Relaxed structures from a DFT study of the perfect screw dislocation in SiC (F-43m)

They can include metastable forms and reference structures, such as a clean host or a free molecule. Learned potentials proposed many of the starting structures, and made any amorphous part.

A clean dipole's atoms and cell (144 C and 144 Si atoms), relaxed in r2SCAN:
288
Lattice="16.4446 -15.1376 1.5403 15.8825 15.1376 -1.5401 0 0 6.1609" pbc="T T T"
C 21.421 7.27 -0.633
Si 10.673 5.294 -0.472
C 10.672 7.179 -0.476
C 14.269 4.721 -0.38
Si 16.047 5.374 -0.392
C 16.033 7.264 -0.388
Si 12.449 7.835 -0.396
Si 17.815 7.918 -0.434
C 17.791 9.811 -0.354
Si 19.569 10.477 -0.404
C 12.436 9.722 -0.33
Si 14.203 10.385 -0.281
C 14.16 12.272 -0.134
Si 15.907 12.94 -0.084
C 2.635 -0.271 0.144
C 29.655 -0.347 0.075
Si 31.406 0.317 0.119
C 15.865 14.83 0.084
Si 4.402 0.374 0.274
Si 27.758 2.779 0.336
C 25.97 2.112 0.415
C 4.377 2.261 0.411
C 7.397 -5.524 0.584
Si 6.164 2.863 0.57
C 6.162 4.751 0.634
Si 24.136 5.32 0.634
C 24.141 7.198 0.631
Si 23.496 -7.271 0.859
C 23.476 -5.345 0.931
Si 22.319 2.921 0.935
C 22.323 4.782 0.873
Si 7.968 5.313 0.877
C 7.976 7.194 0.88
Si 9.764 7.817 1.028
Si 20.517 7.928 0.958
C 20.524 9.831 1.018
Si 25.266 -4.77 1.092
C 8.287 -0.476 1.055
C 9.827 2.137 1.074
C 20.531 2.29 1.095
C 11.582 4.682 1.099
C 16.95 4.755 1.145
Si 13.362 5.333 1.148
Si 18.731 5.403 1.07
C 13.348 7.222 1.149
C 18.725 7.296 1.075
C 6.569 -2.986 1.181
C 25.164 -2.843 1.235
Si 20.498 0.419 1.234
Si 11.603 2.793 1.167
Si 16.968 2.864 1.209
Si 15.126 7.877 1.166
C 15.101 9.765 1.239
Si 11.531 10.355 1.204
Si 16.87 10.425 1.237
C 15.196 2.208 1.252
Si 26.997 -2.255 1.373
C 18.765 -0.274 1.367
Si 9.966 0.255 1.39
Si 15.248 0.318 1.412
C 16.779 12.31 1.437
C 3.586 -2.775 1.496
Si 18.797 -2.17 1.54
C 26.91 -0.377 1.542
C 13.495 -0.344 1.471
C 17.06 -2.828 1.614
Si 8.27 -2.305 1.647
Si 13.543 -2.233 1.635
Si 28.719 0.281 1.622
C 11.789 -2.893 1.722
Si 1.732 0.353 1.693
C 15.476 -12.93 1.803
Si 17.247 -12.272 1.844
C 15.381 -5.374 1.811
Si 11.813 -4.782 1.846
Si 17.151 -4.713 1.814
C 5.265 -0.188 1.838
C 28.67 2.166 1.836
C 11.857 -10.465 1.95
C 17.23 -10.382 1.907
Si 13.641 -9.809 1.901
C 13.627 -7.918 1.901
Si 15.406 -7.262 1.885
Si 3.474 2.894 1.935
Si 19.01 -9.731 1.981
C 19.005 -7.839 1.976
Si 10.046 -7.318 2.023
C 10.04 -5.433 1.972
C 20.805 -5.305 2.033
Si 5.256 -2.045 2.024
Si 20.797 -7.206 2.093
Si 6.447 -4.775 2.064
Si 25.053 2.782 2.074
C 25.056 4.668 2.106
Si 7.016 0.417 2.173
C 7.076 2.293 2.154
Si 23.215 7.867 2.193
Si 23.179 0.415 2.417
C 23.24 2.289 2.438
Si 22.611 -4.774 2.527
Si 8.888 2.79 2.517
C 8.885 4.684 2.485
Si 21.42 5.4 2.456
C 21.419 7.288 2.452
C 26.203 -5.434 2.619
Si 21.419 -2.045 2.567
C 19.63 4.782 2.593
Si 10.673 5.31 2.607
C 10.66 7.203 2.604
Si 17.813 7.911 2.646
Si 19.64 2.897 2.656
C 14.265 4.713 2.7
Si 16.044 5.369 2.689
C 16.032 7.258 2.691
Si 12.442 7.845 2.684
C 17.792 9.799 2.725
Si 19.571 10.455 2.675
C 21.428 -0.189 2.753
C 12.508 2.164 2.755
C 17.868 2.244 2.756
Si 14.286 2.824 2.769
C 12.419 9.736 2.751
Si 14.192 10.39 2.801
C 27.952 -2.894 2.869
Si 24.433 -2.305 2.944
Si 17.896 0.353 2.898
Si 29.706 -2.233 2.956
C 10.747 -0.378 3.049
C 16.147 -0.307 2.967
Si 12.555 0.28 2.969
C 14.137 12.28 2.953
Si 15.897 12.941 3.009
C 19.749 -2.775 3.095
Si 2.634 -2.17 3.051
Si 16.188 -2.197 3.135
C 29.658 -0.344 3.12
C 14.442 -2.864 3.184
Si 10.834 -2.256 3.218
C 2.602 -0.273 3.224
Si 26.13 0.255 3.202
Si 31.411 0.318 3.179
C 15.848 14.832 3.171
Si 14.484 -4.752 3.332
C 18.148 -12.896 3.375
Si 14.567 -12.312 3.362
C 14.545 -10.422 3.431
Si 16.325 -9.766 3.443
C 16.313 -7.875 3.439
Si 12.731 -7.301 3.447
C 12.718 -5.414 3.38
C 18.071 -5.327 3.405
C 22.732 -2.986 3.409
C 9.001 -2.843 3.356
Si 4.335 0.419 3.357
Si 27.767 2.793 3.427
C 19.908 -10.362 3.538
Si 10.959 -9.84 3.523
C 10.955 -7.956 3.526
Si 18.095 -7.22 3.485
Si 9.103 -4.771 3.499
Si 19.849 -4.66 3.455
C 24.45 -0.476 3.535
C 25.991 2.137 3.52
C 4.367 2.29 3.497
Si 21.696 -9.748 3.675
C 21.702 -7.87 3.68
C 7.312 -5.345 3.66
Si 6.156 2.921 3.659
C 6.159 4.782 3.722
Si 24.131 5.312 3.695
C 24.136 7.193 3.677
Si 23.522 -7.351 3.935
C 23.56 -5.524 4.007
Si 22.327 2.863 4.02
C 22.325 4.751 3.954
Si 7.972 5.319 3.977
C 7.975 7.197 3.994
Si 20.505 7.917 4.047
Si 9.763 7.812 4.139
C 20.506 9.804 4.121
Si 25.34 -4.869 4.175
C 9.807 2.111 4.174
C 20.54 2.261 4.179
C 11.576 4.674 4.177
C 16.947 4.753 4.225
Si 13.36 5.33 4.227
Si 18.725 5.403 4.151
C 13.348 7.221 4.225
C 18.717 7.289 4.157
Si 15.127 7.877 4.243
C 25.435 -3.031 4.315
Si 20.566 0.374 4.316
C 15.194 2.207 4.329
Si 11.594 2.78 4.253
Si 16.965 2.864 4.288
C 15.104 9.768 4.314
Si 11.525 10.347 4.31
Si 16.877 10.432 4.314
C 18.799 -0.271 4.447
Si 27.116 -2.29 4.45
Si 5.273 -2.099 4.534
C 13.491 -0.347 4.517
Si 15.242 0.317 4.473
C 16.812 12.319 4.517
C 3.541 -2.811 4.556
Si 18.857 -2.156 4.617
C 27.111 -0.394 4.628
Si 9.92 0.233 4.648
C 11.776 -2.903 4.747
C 17.093 -2.818 4.695
Si 13.532 -2.238 4.685
Si 28.805 0.283 4.706
Si 6.96 0.411 4.684
Si 1.725 0.353 4.787
C 15.477 -12.931 4.879
Si 17.248 -12.274 4.922
C 15.386 -5.369 4.897
Si 11.806 -4.791 4.902
Si 17.158 -4.705 4.898
C 5.227 -0.245 4.872
C 28.692 2.169 4.916
C 11.863 -10.454 5.037
C 17.229 -10.386 4.986
Si 13.644 -9.803 4.986
C 13.631 -7.914 4.987
Si 15.409 -7.259 4.969
C 10.035 -5.447 4.999
Si 3.474 2.898 5.028
Si 19.008 -9.739 5.06
C 18.999 -7.851 5.054
Si 10.043 -7.328 5.073
C 20.788 -5.335 5.091
C 22.705 -2.994 5.099
Si 8.246 -2.341 5.064
Si 20.787 -7.224 5.165
C 24.451 -0.506 5.224
C 7.061 2.232 5.215
Si 25.03 2.784 5.156
C 25.039 4.68 5.188
Si 6.443 -4.825 5.323
Si 23.242 7.786 5.276
Si 22.606 -4.825 5.429
C 8.288 -0.506 5.527
C 23.224 2.235 5.538
Si 21.414 5.393 5.527
Si 8.868 2.776 5.597
C 8.882 4.663 5.564
C 6.542 -2.994 5.653
Si 24.409 -2.341 5.688
Si 19.636 2.894 5.724
C 19.626 4.776 5.668
C 26.2 -5.446 5.753
C 12.528 2.171 5.836
C 17.864 2.241 5.833
Si 14.295 2.832 5.849
C 21.391 -0.245 5.879
C 27.94 -2.902 6.005
C 16.128 -0.307 6.041
Si 12.642 0.284 6.046
Si 17.888 0.351 5.965
Si 2.693 -2.156 6.135
Si 29.695 -2.238 6.067
C 10.948 -0.393 6.125
Si 26.083 0.234 6.103
Si 23.124 0.412 6.068
C 19.705 -2.811 6.196
Si 16.177 -2.197 6.203
Si 21.437 -2.099 6.217
C 14.417 -2.859 6.259
Si 10.953 -2.29 6.302
Si 14.576 -12.307 6.443
Si 14.473 -4.748 6.411
C 9.272 -3.03 6.437
C 18.145 -12.895 6.459
C 14.551 -10.42 6.512
Si 16.328 -9.766 6.523
C 16.314 -7.877 6.52
Si 12.722 -7.294 6.528
C 12.699 -5.403 6.461
C 18.074 -5.338 6.487
Si 19.853 -4.683 6.536
C 19.91 -10.355 6.624
Si 10.949 -9.831 6.605
C 10.939 -7.937 6.609
Si 18.095 -7.226 6.565
Si 9.177 -4.868 6.577
Si 21.699 -9.734 6.767
C 21.699 -7.847 6.764

A clean dipole's atoms and cell (144 C and 144 Si atoms), relaxed in r2SCAN:
288
Lattice="16.4875 -15.1251 1.5403 15.7587 15.1251 -1.5402 0 0 6.1609" pbc="T T T"
C 9.499 7.194 -0.695
Si 20.228 5.419 -0.492
C 20.229 7.312 -0.452
Si 11.305 7.75 -0.541
Si 22.024 7.947 -0.543
C 11.333 9.576 -0.476
C 18.45 4.756 -0.433
Si 14.865 5.32 -0.439
C 14.854 7.21 -0.412
Si 16.628 7.871 -0.375
C 16.594 9.759 -0.269
Si 13.064 10.316 -0.306
Si 18.356 10.428 -0.256
C 13.071 12.206 -0.1
C 18.228 12.311 -0.023
Si 14.754 12.888 0
C 1.498 -0.302 0.233
Si 30.157 0.269 0.318
Si 3.258 0.361 0.296
C 28.388 -0.401 0.394
C 3.232 2.249 0.4
C 8.487 -2.852 0.545
C 6.821 -0.146 0.451
Si 5.002 2.914 0.492
C 4.998 4.793 0.512
Si 26.518 2.79 0.617
C 26.522 4.679 0.646
Si 6.789 5.395 0.631
Si 8.139 -4.729 0.737
Si 6.802 -1.989 0.692
Si 8.605 0.358 0.659
C 8.609 2.236 0.712
Si 24.174 -4.72 0.799
C 24.718 2.228 0.824
Si 8.59 7.843 0.799
Si 24.698 0.35 0.874
Si 10.402 2.795 0.918
C 10.403 4.683 0.89
Si 22.913 5.394 0.906
C 22.914 7.282 0.944
C 24.289 -2.83 0.957
Si 21.127 2.912 1.037
C 21.122 4.792 1.023
Si 12.191 5.289 1.019
C 12.187 7.169 1.037
C 6.289 -5.259 1.094
C 22.897 -0.177 1.082
C 13.995 2.147 1.114
C 19.358 2.247 1.138
Si 15.775 2.812 1.149
C 15.766 4.702 1.11
Si 17.544 5.365 1.114
C 17.534 7.253 1.148
Si 13.959 7.822 1.134
Si 19.309 7.916 1.12
C 12.23 -0.427 1.167
Si 14.018 0.254 1.228
Si 19.388 0.359 1.238
C 13.937 9.707 1.238
C 19.275 9.8 1.231
C 17.628 -0.303 1.303
Si 15.694 10.377 1.309
C 21.163 -2.812 1.481
Si 17.719 -2.189 1.499
C 15.617 12.262 1.521
C 15.981 -2.863 1.557
Si 4.201 -2.156 1.61
Si 22.794 -1.98 1.556
Si 17.355 12.936 1.579
Si 12.397 -2.29 1.702
C 14.301 -5.418 1.84
C 19.639 -5.325 1.848
Si 16.058 -4.748 1.77
C 31.085 -0.354 1.802
C 4.166 -0.261 1.823
Si 0.597 0.319 1.804
Si 16.144 -12.308 1.931
C 17.899 -7.871 1.931
Si 14.323 -7.304 1.944
Si 21.404 -4.657 1.87
C 14.368 -12.969 1.966
C 16.134 -10.42 1.969
Si 17.91 -9.759 1.964
C 12.551 -7.958 2.041
Si 19.674 -7.209 1.958
C 26.942 -3.032 2.02
Si 27.406 0.23 2.031
Si 5.909 0.458 1.972
Si 29.211 2.774 1.999
Si 12.553 -9.838 2.058
C 23.278 -7.843 2.134
Si 10.758 -4.851 2.129
C 27.419 2.136 2.1
C 5.896 2.315 2.055
Si 9.232 -2.237 2.188
Si 7.698 2.876 2.211
C 7.698 4.758 2.212
Si 25.618 5.318 2.233
Si 8.955 -7.282 2.279
C 8.964 -5.41 2.257
C 9.457 -0.335 2.254
C 25.087 -5.41 2.361
Si 25.355 -2.237 2.43
C 25.581 -0.335 2.365
Si 23.82 2.874 2.408
C 23.819 4.754 2.406
Si 9.497 5.329 2.387
C 9.491 7.216 2.386
Si 26.881 -4.851 2.49
C 11.297 2.133 2.518
Si 11.27 7.83 2.538
Si 22.01 7.936 2.536
C 10.819 -3.032 2.598
Si 11.282 0.229 2.587
Si 22.032 0.457 2.646
C 22.018 2.314 2.564
Si 13.09 2.766 2.62
C 13.091 4.653 2.576
C 18.448 4.755 2.647
Si 14.868 5.315 2.643
Si 20.225 5.413 2.589
C 20.221 7.303 2.628
C 11.239 9.756 2.602
Si 5.281 -4.657 2.748
C 16.685 2.206 2.706
Si 18.458 2.866 2.677
C 14.863 7.203 2.669
Si 16.635 7.868 2.706
C 14.961 -0.353 2.817
C 20.289 -0.262 2.796
Si 16.72 0.319 2.814
C 16.608 9.756 2.815
Si 13.017 10.349 2.774
Si 18.368 10.433 2.832
Si 28.52 -2.29 2.916
Si 20.324 -2.157 3.008
C 12.88 12.225 2.968
C 5.04 -2.812 3.138
C 18.592 -2.814 3.101
Si 15.118 -2.236 3.078
Si 6.671 -1.98 3.063
C 18.259 12.315 3.085
Si 14.667 12.89 3.072
C 13.435 -2.919 3.178
C 16.958 -5.366 3.347
Si 18.721 -4.698 3.334
C 1.505 -0.303 3.316
Si 13.428 -4.809 3.384
Si 30.141 0.254 3.389
Si 3.265 0.359 3.381
C 17.051 -12.92 3.453
Si 18.824 -12.259 3.482
C 18.815 -10.369 3.512
Si 15.229 -9.805 3.517
C 15.218 -7.915 3.491
C 20.594 -7.814 3.53
Si 16.992 -7.255 3.453
C 22.412 -5.259 3.524
C 28.353 -0.427 3.451
C 6.774 -0.177 3.537
C 3.236 2.247 3.481
C 13.448 -10.456 3.583
Si 20.594 -9.708 3.571
Si 11.67 -7.375 3.619
Si 22.388 -7.178 3.622
C 11.698 -5.549 3.555
Si 5.004 2.913 3.582
C 5 4.793 3.596
C 8.166 -2.829 3.661
Si 8.575 0.35 3.745
Si 26.525 2.795 3.703
C 26.526 4.683 3.733
Si 6.791 5.396 3.713
C 9.864 -7.931 3.773
Si 8.051 -4.72 3.82
C 8.595 2.228 3.794
Si 24.262 -4.729 3.882
Si 22.925 -1.989 3.927
C 24.732 2.236 3.907
Si 8.591 7.849 3.895
Si 24.728 0.358 3.959
Si 10.395 2.79 3.999
C 10.399 4.679 3.968
Si 22.913 5.396 3.987
C 22.915 7.286 4.021
C 24.61 -2.852 4.073
Si 21.125 2.914 4.126
C 21.122 4.794 4.106
Si 12.189 5.289 4.081
C 12.187 7.171 4.084
C 6.25 -5.285 4.174
C 12.265 -0.401 4.225
C 22.944 -0.146 4.168
C 14.004 2.157 4.195
C 19.356 2.249 4.218
Si 15.78 2.818 4.229
C 15.771 4.707 4.193
Si 17.548 5.369 4.196
C 17.54 7.26 4.232
Si 13.959 7.825 4.201
Si 19.318 7.926 4.203
C 10.809 -3.038 4.316
Si 14.034 0.269 4.302
Si 19.381 0.361 4.323
C 13.937 9.713 4.292
C 19.299 9.817 4.317
C 17.621 -0.302 4.385
Si 15.693 10.38 4.374
C 21.325 -2.765 4.582
Si 12.453 -2.273 4.607
Si 17.701 -2.188 4.609
C 15.603 12.265 4.566
Si 17.337 12.937 4.63
C 15.967 -2.86 4.673
Si 4.245 -2.147 4.715
C 14.302 -5.412 4.947
C 19.663 -5.308 4.922
Si 16.058 -4.745 4.865
C 31.066 -0.355 4.88
C 4.161 -0.263 4.913
Si 0.59 0.314 4.882
C 14.36 -12.978 5.041
Si 16.14 -12.312 5.009
C 16.132 -10.421 5.046
Si 17.911 -9.757 5.043
C 17.904 -7.866 5.008
Si 14.324 -7.299 5.038
Si 19.682 -7.2 5.036
Si 10.764 -4.832 5.025
Si 21.445 -4.637 4.955
Si 9.253 -2.225 5.081
Si 27.42 0.213 5.123
Si 5.912 0.409 5.062
C 5.898 2.287 5.139
Si 29.215 2.764 5.08
Si 12.555 -9.833 5.159
C 12.552 -7.952 5.156
C 23.28 -7.839 5.218
C 27.425 2.124 5.181
Si 8.956 -7.276 5.344
C 8.969 -5.397 5.294
C 9.477 -0.339 5.318
Si 7.692 2.869 5.295
C 7.694 4.751 5.293
Si 25.618 5.329 5.312
C 25.092 -5.397 5.485
C 25.6 -0.34 5.461
Si 23.817 2.872 5.484
C 23.819 4.756 5.486
Si 9.493 5.318 5.467
C 11.301 2.127 5.598
C 22.022 2.289 5.641
Si 25.376 -2.225 5.699
Si 11.297 0.215 5.656
Si 22.036 0.41 5.717
Si 13.09 2.772 5.699
C 13.084 4.668 5.656
Si 26.887 -4.832 5.754
Si 5.322 -4.637 5.824
C 16.682 2.203 5.788
Si 18.457 2.865 5.759
C 14.944 -0.356 5.9
C 20.284 -0.262 5.867
Si 16.714 0.314 5.897
Si 20.368 -2.147 6.064
C 5.202 -2.765 6.197
C 18.624 -2.81 6.154
Si 28.576 -2.273 6.172
Si 15.031 -2.236 6.167
C 13.245 -2.9 6.271
C 16.972 -5.369 6.425
Si 18.732 -4.692 6.407
C 17.045 -12.923 6.532
Si 16.999 -7.257 6.533
Si 13.382 -4.777 6.465
C 26.932 -3.038 6.463
Si 18.82 -12.261 6.561
C 18.811 -10.371 6.591
Si 15.233 -9.81 6.597
C 15.228 -7.922 6.57
C 20.584 -7.821 6.611
C 11.603 -5.369 6.637
C 22.373 -5.285 6.606
C 13.456 -10.473 6.663
Si 20.589 -9.71 6.65
Si 11.634 -7.296 6.701
Si 22.374 -7.189 6.703
C 9.854 -7.91 6.853
